Relaxed structures: Fm-3m Cu(100) on I4/mcm Mo2B(001)

9 cells of Cu(100) on 2 of Mo2B(001), with [01-1] along [1-10]; the film is strained by +3.4% and +3.4% in the plane and −5.0% along its normal. The learned potential PET-MAD placed the film on the substrate, for up to three pairs of terminations. DFT then relaxed up to 6 Å on each side of the interface, with the rest of the substrate held and the rest of the film rigid, and the same atoms of each slab alone.

The interface (B20Cu63Mo40), relaxed in r2SCAN+rVV10:
123
Lattice="5.5335 5.5335 0 -5.5335 5.5335 0 0 0 35.84" pbc="T T F"
B 0 -0.001 6.805
B 0 5.533 6.805
B -2.766 8.298 6.803
B 2.768 8.298 6.803
Mo -0.945 1.823 7.484
Mo 0.943 3.709 7.484
Mo -1.822 4.589 7.482
Mo 3.711 4.589 7.482
Mo -3.71 6.477 7.483
Mo 1.824 6.477 7.483
Mo -0.945 7.356 7.484
Mo 0.943 9.243 7.484
B 0 -0.001 8.649
B 0 5.533 8.649
B -2.765 2.766 8.651
B -2.765 8.3 8.651
Mo 0.946 1.821 9.823
Mo -0.947 3.715 9.823
Mo -3.715 4.586 9.823
Mo 1.819 4.586 9.823
Mo -1.82 6.479 9.823
Mo 3.714 6.479 9.823
Mo 0.946 7.354 9.823
Mo -0.947 9.248 9.823
B 0.001 0 11.02
B -2.766 2.766 11.016
B 0.001 5.534 11.02
B -2.766 8.299 11.016
Mo -0.939 1.86 12.188
Mo 0.962 3.673 12.199
Mo -1.86 4.571 12.198
Mo 3.673 4.594 12.189
Mo -3.673 6.472 12.189
Mo 1.861 6.495 12.198
Mo -0.962 7.394 12.198
Mo 0.939 9.206 12.189
B 0 5.533 13.192
B 0 -0.001 13.304
B -2.766 2.766 13.531
B -2.766 8.299 13.531
Mo 0.909 1.812 14.554
Mo -0.877 3.761 14.583
Mo -3.721 4.624 14.555
Mo 1.772 4.655 14.583
Mo -1.771 6.41 14.583
Mo 3.721 6.442 14.555
Mo 0.878 7.304 14.583
Mo -0.909 9.254 14.556
B -2.766 2.766 15.547
B 2.767 2.766 15.547
B 0 -0.001 15.711
B 0 5.533 16.118
Mo -0.744 1.902 16.838
Mo 3.63 4.791 16.839
Mo -3.631 6.278 16.835
Mo 0.743 9.163 16.837
Mo 1.244 3.685 16.957
Mo -1.848 4.289 16.957
Mo 1.849 6.778 16.958
Mo -1.245 7.381 16.958
Cu 0.002 11.062 18.86
Cu 1.76 1.989 19.048
Cu -3.539 3.766 19.047
Cu 3.542 7.287 19.049
Cu -1.761 9.071 19.048
Cu -0.236 3.671 19.085
Cu 1.857 5.295 19.085
Cu -1.859 5.765 19.085
Cu 0.234 7.387 19.086
Cu -0.055 1.808 20.734
Cu 3.72 5.473 20.734
Cu -3.721 5.583 20.733
Cu 0.055 9.249 20.733
Cu 1.822 3.648 20.825
Cu -1.881 3.705 20.825
Cu -0.001 5.529 20.773
Cu -1.824 7.411 20.825
Cu 1.881 7.351 20.825
Cu 1.824 1.829 22.462
Cu -3.7 3.704 22.462
Cu -0.016 3.678 22.458
Cu -1.851 5.544 22.458
Cu 1.85 5.513 22.458
Cu 0.015 7.379 22.458
Cu 3.699 7.353 22.462
Cu -1.825 9.228 22.462
Cu 0 11.062 22.456
Cu -0.001 1.84 24.154
Cu -1.845 3.684 24.154
Cu 1.844 3.684 24.154
Cu -3.69 5.529 24.154
Cu -0.001 5.529 24.154
Cu 3.688 5.529 24.154
Cu -1.845 7.373 24.154
Cu 1.844 7.373 24.154
Cu -0.001 9.217 24.154
Cu -0.002 3.684 25.817
Cu -1.846 5.529 25.817
Cu 1.843 5.529 25.817
Cu -3.691 7.373 25.817
Cu -0.002 7.373 25.817
Cu 3.687 7.373 25.817
Cu -1.846 9.218 25.817
Cu 1.843 9.218 25.817
Cu -0.002 11.062 25.817
Cu -0.003 1.839 27.515
Cu -1.848 3.683 27.515
Cu 1.841 3.683 27.515
Cu -3.692 5.528 27.515
Cu -0.003 5.528 27.515
Cu 3.686 5.528 27.515
Cu -1.848 7.372 27.515
Cu 1.841 7.372 27.515
Cu -0.003 9.217 27.515
Cu -0.004 3.683 29.147
Cu -1.848 5.527 29.147
Cu 1.841 5.527 29.147
Cu -3.693 7.372 29.147
Cu -0.004 7.372 29.147
Cu 3.685 7.372 29.147
Cu -1.848 9.216 29.147
Cu 1.841 9.216 29.147
Cu -0.004 11.061 29.147

The strained slab of Fm-3m Cu(100) alone (Cu63), relaxed in r2SCAN+rVV10:
63
Lattice="5.5335 5.5335 0 -5.5335 5.5335 0 0 0 23.04" pbc="T T F"
Cu -0.001 3.682 6.496
Cu -1.846 5.526 6.495
Cu 1.843 5.527 6.496
Cu -3.69 7.371 6.495
Cu -0.003 7.371 6.495
Cu 3.688 7.372 6.496
Cu -1.846 9.215 6.495
Cu 1.844 9.215 6.495
Cu -0.002 11.059 6.496
Cu 0 1.837 8.134
Cu -1.846 3.683 8.134
Cu 1.843 3.682 8.134
Cu -3.69 5.527 8.134
Cu -0.001 5.527 8.134
Cu 3.688 5.526 8.134
Cu -1.846 7.37 8.134
Cu 1.843 7.371 8.133
Cu -0.001 9.216 8.134
Cu -0.001 3.682 9.832
Cu -1.845 5.527 9.832
Cu 1.844 5.527 9.832
Cu -3.69 7.371 9.832
Cu -0.001 7.371 9.832
Cu 3.688 7.371 9.831
Cu -1.845 9.215 9.832
Cu 1.844 9.216 9.832
Cu -0.001 11.06 9.832
Cu 0 1.837 11.521
Cu -1.845 3.682 11.521
Cu 1.844 3.682 11.521
Cu -3.689 5.527 11.521
Cu 0 5.527 11.521
Cu 3.689 5.527 11.521
Cu -1.845 7.371 11.521
Cu 1.844 7.371 11.521
Cu 0 9.216 11.521
Cu -0.001 3.682 13.184
Cu -1.846 5.527 13.184
Cu 1.843 5.527 13.184
Cu -3.69 7.371 13.184
Cu -0.001 7.371 13.184
Cu 3.688 7.371 13.184
Cu -1.846 9.216 13.184
Cu 1.843 9.216 13.184
Cu -0.001 11.06 13.184
Cu -0.003 1.837 14.882
Cu -1.847 3.681 14.882
Cu 1.842 3.681 14.882
Cu -3.692 5.526 14.882
Cu -0.003 5.526 14.882
Cu 3.686 5.526 14.882
Cu -1.847 7.37 14.882
Cu 1.842 7.37 14.882
Cu -0.003 9.215 14.882
Cu -0.003 3.681 16.513
Cu -1.848 5.526 16.513
Cu 1.841 5.526 16.513
Cu -3.692 7.37 16.513
Cu -0.003 7.37 16.513
Cu 3.686 7.37 16.513
Cu -1.848 9.214 16.513
Cu 1.841 9.214 16.513
Cu -0.003 11.059 16.513

The interface (B20Cu63Mo40), relaxed in r2SCAN+rVV10:
123
Lattice="5.5335 5.5335 0 -5.5335 5.5335 0 0 0 35.84" pbc="T T F"
B -2.768 8.297 6.701
B 2.766 8.297 6.701
Mo -0.947 1.792 7.415
Mo 0.943 3.737 7.412
Mo -1.795 4.586 7.412
Mo 3.739 4.586 7.412
Mo -3.74 6.477 7.413
Mo 1.793 6.477 7.413
Mo -0.947 7.325 7.415
Mo 0.943 9.271 7.412
B -2.766 2.766 8.483
B -2.766 8.3 8.483
B -0.001 0 8.603
B -0.001 5.533 8.603
Mo 0.96 1.835 9.726
Mo -0.961 3.7 9.726
Mo -3.701 4.572 9.725
Mo 1.832 4.572 9.725
Mo -1.835 6.492 9.726
Mo 3.699 6.492 9.726
Mo 0.96 7.369 9.726
Mo -0.961 9.234 9.726
B 0.001 0 10.873
B 0.001 5.533 10.873
B -2.766 2.766 10.988
B -2.766 8.3 10.988
Mo -0.94 1.827 12.116
Mo 0.94 3.706 12.116
Mo -1.827 4.594 12.116
Mo 3.706 4.594 12.116
Mo -3.706 6.473 12.116
Mo 1.827 6.473 12.116
Mo -0.94 7.361 12.116
Mo 0.94 9.24 12.116
B -2.767 2.767 13.183
B 2.767 2.767 13.185
B 0 0 13.416
B 0 5.533 13.366
Mo 0.985 1.853 14.499
Mo -0.943 3.678 14.486
Mo -3.68 4.547 14.499
Mo 1.855 4.591 14.487
Mo -1.856 6.476 14.486
Mo 3.68 6.52 14.499
Mo 0.944 7.388 14.487
Mo -0.985 9.213 14.499
B 0 0 15.513
B 0 5.533 15.57
B -2.766 2.766 15.813
B 2.767 2.766 15.809
Mo 0.898 3.729 16.815
Mo -1.796 4.633 16.819
Mo 1.796 6.433 16.819
Mo -0.898 7.337 16.815
Mo -0.839 1.783 16.872
Mo 3.745 4.693 16.869
Mo -3.744 6.373 16.869
Mo 0.84 9.283 16.872
B -2.766 2.766 17.607
B 2.767 2.766 17.606
Cu 0 11.066 18.891
Cu -0.526 3.7 19.028
Cu 1.831 5.004 19.025
Cu -1.832 6.061 19.024
Cu 0.524 7.364 19.028
Cu 1.503 2.137 19.095
Cu -3.394 4.028 19.097
Cu 3.394 7.036 19.097
Cu -1.505 8.928 19.096
Cu -0.169 1.827 20.791
Cu 3.704 5.363 20.79
Cu -0.001 5.531 20.751
Cu -3.704 5.701 20.79
Cu 0.168 9.236 20.791
Cu 1.805 3.627 20.957
Cu -1.904 3.725 20.959
Cu 1.903 7.336 20.958
Cu -1.805 7.436 20.958
Cu -0.029 3.692 22.549
Cu 1.839 5.502 22.549
Cu -1.839 5.56 22.549
Cu 0.029 7.37 22.549
Cu 0 11.065 22.521
Cu 1.807 1.835 22.57
Cu -3.697 3.724 22.57
Cu 3.696 7.338 22.57
Cu -1.808 9.228 22.57
Cu 0 1.842 24.239
Cu -1.845 3.687 24.239
Cu 1.844 3.687 24.239
Cu -3.689 5.531 24.239
Cu 0 5.531 24.239
Cu 3.689 5.531 24.239
Cu -1.845 7.376 24.239
Cu 1.844 7.376 24.239
Cu 0 9.22 24.239
Cu 1.843 1.843 25.902
Cu -0.001 3.687 25.902
Cu 3.688 3.687 25.902
Cu -1.846 5.532 25.902
Cu 1.843 5.532 25.902
Cu 5.532 5.531 25.902
Cu -0.001 7.376 25.902
Cu 3.688 7.376 25.902
Cu 1.843 9.22 25.902
Cu -0.003 1.842 27.6
Cu -1.847 3.686 27.6
Cu 1.842 3.686 27.6
Cu -3.692 5.531 27.6
Cu -0.003 5.531 27.6
Cu 3.686 5.531 27.6
Cu -1.847 7.375 27.6
Cu 1.842 7.375 27.6
Cu -0.003 9.22 27.6
Cu 1.841 1.841 29.232
Cu -0.003 3.686 29.232
Cu 3.686 3.686 29.232
Cu -1.848 5.53 29.232
Cu 1.841 5.53 29.232
Cu 5.53 5.53 29.232
Cu -0.003 7.375 29.232
Cu 3.686 7.375 29.232
Cu 1.841 9.219 29.232

The interface (B20Cu63Mo40), relaxed in r2SCAN+rVV10:
123
Lattice="5.5335 5.5335 0 -5.5335 5.5335 0 0 0 35.84" pbc="T T F"
Mo 0.818 1.728 7.031
Mo -0.823 3.8 7.037
Mo -3.805 4.716 7.033
Mo 1.728 4.716 7.033
Mo -1.728 6.358 7.034
Mo 3.805 6.358 7.034
Mo 0.818 7.261 7.031
Mo -0.823 9.334 7.037
B 2.761 2.766 7.715
B 2.761 8.299 7.715
B -0.001 5.533 8.346
B 5.532 5.533 8.346
Mo -0.999 1.86 9.308
Mo 0.994 3.673 9.308
Mo -1.862 4.54 9.309
Mo 3.671 4.54 9.309
Mo -3.675 6.531 9.307
Mo 1.859 6.531 9.307
Mo -0.999 7.393 9.308
Mo 0.994 9.207 9.308
B -0.001 5.533 10.37
B 5.533 5.533 10.37
B -2.766 2.767 10.594
B -2.766 8.3 10.594
Mo 0.94 1.827 11.688
Mo -0.94 3.706 11.688
Mo -3.706 4.594 11.688
Mo 1.827 4.594 11.688
Mo -1.827 6.473 11.688
Mo 3.706 6.473 11.688
Mo 0.94 7.361 11.688
Mo -0.94 9.24 11.688
B -2.767 2.767 12.762
B 2.767 2.767 12.762
B -0.001 0 12.945
B -0.001 5.534 12.96
Mo -0.969 1.847 14.069
Mo 0.959 3.682 14.072
Mo -1.852 4.574 14.072
Mo 3.685 4.566 14.069
Mo -3.687 6.501 14.068
Mo 1.851 6.493 14.073
Mo -0.96 7.385 14.073
Mo 0.966 9.219 14.068
B -0.001 5.533 15.133
B 5.531 5.533 15.18
B 2.766 2.767 15.35
B 2.765 8.299 15.35
Mo 0.899 1.849 16.417
Mo -0.921 3.723 16.424
Mo -3.685 4.633 16.415
Mo 1.808 4.615 16.425
Mo 3.685 6.436 16.425
Mo -1.811 6.452 16.424
Mo 0.916 7.343 16.425
Mo -0.903 9.219 16.423
B -5.531 5.533 17.014
B -2.771 2.77 17.23
B 2.764 2.766 17.23
B -0.004 5.532 17.559
Cu 0.503 3.679 18.662
Cu -1.862 5.019 18.661
Cu 1.845 6.039 18.666
Cu -0.517 7.385 18.664
Cu 1.516 8.963 18.748
Cu -1.554 2.115 18.763
Cu 3.415 3.994 18.759
Cu -3.432 7.065 18.752
Cu 5.513 5.542 18.936
Cu -0.014 5.535 20.419
Cu 0.134 1.901 20.508
Cu -3.653 5.389 20.506
Cu 3.623 5.683 20.51
Cu -0.159 9.176 20.507
Cu -1.818 3.642 20.614
Cu 1.885 3.734 20.611
Cu -1.911 7.341 20.609
Cu 1.789 7.438 20.606
Cu -1.831 1.851 22.248
Cu 0.013 3.711 22.232
Cu 3.673 3.722 22.248
Cu -1.841 5.513 22.232
Cu 5.52 5.538 22.171
Cu 1.812 5.565 22.231
Cu -3.7 7.353 22.248
Cu -0.04 7.364 22.231
Cu 1.801 9.224 22.248
Cu -0.014 1.849 23.913
Cu -1.858 3.693 23.913
Cu 1.831 3.693 23.913
Cu -3.703 5.538 23.913
Cu -0.014 5.538 23.913
Cu 3.675 5.538 23.913
Cu -1.859 7.382 23.913
Cu 1.831 7.382 23.913
Cu -0.014 9.227 23.913
Cu 1.829 1.849 25.576
Cu -0.015 3.694 25.576
Cu 3.674 3.694 25.576
Cu -1.86 5.538 25.576
Cu 1.829 5.538 25.576
Cu 5.518 5.538 25.576
Cu -0.015 7.383 25.576
Cu 3.674 7.383 25.576
Cu 1.829 9.227 25.576
Cu -0.017 1.848 27.275
Cu -1.861 3.693 27.275
Cu 1.828 3.693 27.275
Cu -3.706 5.537 27.275
Cu -0.017 5.537 27.275
Cu 3.672 5.537 27.275
Cu -1.861 7.382 27.275
Cu 1.828 7.382 27.275
Cu -0.017 9.226 27.275
Cu 1.827 1.848 28.906
Cu -0.017 3.692 28.906
Cu 3.672 3.692 28.906
Cu -1.862 5.537 28.906
Cu 1.827 5.537 28.906
Cu 5.516 5.537 28.906
Cu -0.017 7.381 28.906
Cu 3.672 7.381 28.906
Cu 1.827 9.226 28.906
